Relaxed structures: CdI2 on BiOI

In the stack, the two sheets are strained by up to about 3% to share a cell.

The stack (Bi24Cd12I48O24), relaxed in r2SCAN+rVV10:
108
Lattice="12.6803 0 0 4.6443 14.9344 0 0 0 27.4068" pbc="T T F"
I 10.76 0.623 6.991
I 6.921 1.867 6.991
I 3.081 3.111 6.991
I 11.921 4.356 6.991
I 8.082 5.6 6.991
I 4.242 6.845 6.991
I 13.082 8.09 6.991
I 9.243 9.334 6.991
I 5.404 10.578 6.991
I 14.243 11.823 6.991
I 10.404 13.067 6.991
I 6.565 14.312 6.991
Bi 4.421 0.622 8.851
Bi 0.58 1.867 8.851
Bi 9.42 3.111 8.851
Bi 5.582 4.356 8.851
Bi 1.742 5.6 8.851
Bi 10.581 6.845 8.851
Bi 6.742 8.089 8.851
Bi 2.903 9.334 8.852
Bi 11.744 10.579 8.851
Bi 7.903 11.823 8.851
Bi 4.063 13.067 8.851
Bi 12.905 14.313 8.851
O 0.001 0.001 10.101
O 6.34 -0.001 10.057
O 2.5 1.244 10.057
O 8.84 1.245 10.101
O 5.001 2.488 10.102
O 11.342 2.49 10.057
O 1.161 3.734 10.102
O 7.502 3.733 10.055
O 3.661 4.977 10.056
O 10.002 4.978 10.103
O 6.163 6.222 10.1
O 12.503 6.223 10.057
O 2.322 7.467 10.1
O 8.664 7.467 10.056
O 4.822 8.712 10.054
O 11.162 8.712 10.103
O 7.324 9.956 10.101
O 13.662 9.956 10.056
O 3.483 11.202 10.099
O 9.823 11.2 10.057
O 5.983 12.446 10.056
O 12.322 12.446 10.102
O 8.484 13.69 10.103
O 14.824 13.69 10.055
Bi 10.759 0.622 11.309
Bi 6.921 1.867 11.31
Bi 3.081 3.111 11.306
Bi 11.919 4.355 11.307
Bi 8.081 5.599 11.308
Bi 4.242 6.844 11.305
Bi 13.081 8.089 11.304
Bi 9.243 9.334 11.305
Bi 5.404 10.579 11.305
Bi 14.244 11.824 11.307
Bi 10.406 13.069 11.307
Bi 6.565 14.313 11.306
I 6.74 8.078 13.146
I 2.907 9.342 13.138
I 16.733 13.074 13.15
I 4.421 0.619 13.176
I 13.258 1.869 13.173
I 9.421 3.11 13.174
I 5.591 4.348 13.157
I 1.753 5.605 13.163
I 10.584 6.843 13.177
I 11.744 10.584 13.173
I 7.893 11.817 13.166
I 12.903 14.318 13.17
I 6.688 1.418 16.944
I 10.912 1.409 16.947
I 8.897 5.151 16.949
I 2.461 1.415 16.956
I 13.117 5.143 16.963
I 4.667 5.157 16.968
I 6.896 8.894 16.979
I 11.119 8.88 16.959
I 15.343 8.873 16.985
I 4.896 12.609 16.974
I 9.122 12.622 16.96
I 13.344 12.609 16.954
Cd 0.311 0.171 18.68
Cd 4.537 0.17 18.677
Cd 8.765 0.171 18.677
Cd 2.527 3.905 18.681
Cd 6.754 3.904 18.678
Cd 10.981 3.905 18.678
Cd 4.747 7.637 18.684
Cd 8.975 7.636 18.68
Cd 13.199 7.638 18.681
Cd 6.962 11.37 18.681
Cd 11.19 11.371 18.679
Cd 15.415 11.371 18.682
I 4.607 2.659 20.399
I 8.834 2.66 20.398
I 13.059 2.659 20.4
I 2.595 6.391 20.403
I 6.824 6.392 20.4
I 11.05 6.392 20.401
I 4.813 10.126 20.403
I 9.042 10.127 20.401
I 13.267 10.127 20.402
I 7.033 13.861 20.401
I 11.261 13.862 20.399
I 15.486 13.861 20.4
